Relaxed surfaces of K2Si2O5 (Pccn)

Miller indices refer to the conventional cell with roughly a = 12.4 Å, b = 18.0 Å, c = 5.2 Å. A slab's termination, or an adsorbate's site, needn't be the most stable one. Unless it was free, the lattice is the bulk crystal's, which may come from another functional.

A (100) slab (16 K, 40 O and 16 Si atoms), relaxed in r2SCAN with the first 44 atoms held:
72
Lattice="5.2107 0 0 0 18.025 0 0 0 32.0544" pbc="T T F"
Si 1.187 1.309 12.048
Si 3.792 7.703 12.048
O 4.897 1.62 12.635
O 2.292 7.393 12.635
O 2.292 1.62 13.215
O 4.897 7.393 13.215
Si 3.792 1.309 13.802
Si 1.187 7.703 13.802
K 1.323 11.874 13.985
K 3.928 15.164 13.985
O 1.284 9.194 14.351
O 3.89 17.843 14.351
O 3.929 12.217 14.538
O 1.324 14.821 14.538
K 3.874 9.496 14.929
K 1.269 17.542 14.929
O 4.055 2.35 15.031
O 1.449 6.663 15.031
O 2.308 4.226 15.627
O 4.913 4.786 15.627
Si 3.797 3.644 15.986
Si 1.192 5.369 15.986
Si 4.019 12.656 16.069
Si 1.414 14.381 16.069
O 0.298 13.239 16.427
O 2.903 13.799 16.427
O 3.761 11.362 17.024
O 1.156 15.675 17.024
K 3.942 0.483 17.125
K 1.337 8.529 17.125
O 3.887 3.204 17.517
O 1.282 5.808 17.517
O 1.321 0.182 17.704
O 3.926 8.831 17.704
K 1.282 2.861 18.07
K 3.888 6.152 18.07
Si 4.024 10.322 18.252
Si 1.419 16.716 18.252
O 0.313 10.632 18.84
O 2.919 16.406 18.84
O 2.919 10.632 19.419
O 0.313 16.406 19.419
Si 1.419 10.322 20.007
Si 4.024 16.716 20.007
K 3.843 3.034 7.856
K 1.237 5.979 7.856
O 1.242 3.3 8.333
O 3.847 5.713 8.333
Si 1.156 3.642 9.893
Si 3.762 5.37 9.893
O 4.857 4.192 10.259
O 2.252 4.82 10.259
O 1.461 2.362 10.836
O 4.066 6.65 10.836
K 1.249 9.503 11.193
K 3.854 17.534 11.193
O 3.878 9.205 11.536
O 1.272 17.832 11.536
O 3.938 0.193 20.518
O 1.333 8.82 20.518
K 1.357 0.491 20.861
K 3.962 8.522 20.861
O 1.144 11.375 21.218
O 3.75 15.663 21.218
O 2.959 13.205 21.795
O 0.354 13.833 21.795
Si 1.449 12.655 22.162
Si 4.054 14.383 22.162
O 1.364 12.312 23.721
O 3.969 14.725 23.721
K 3.973 12.046 24.198
K 1.368 14.991 24.198
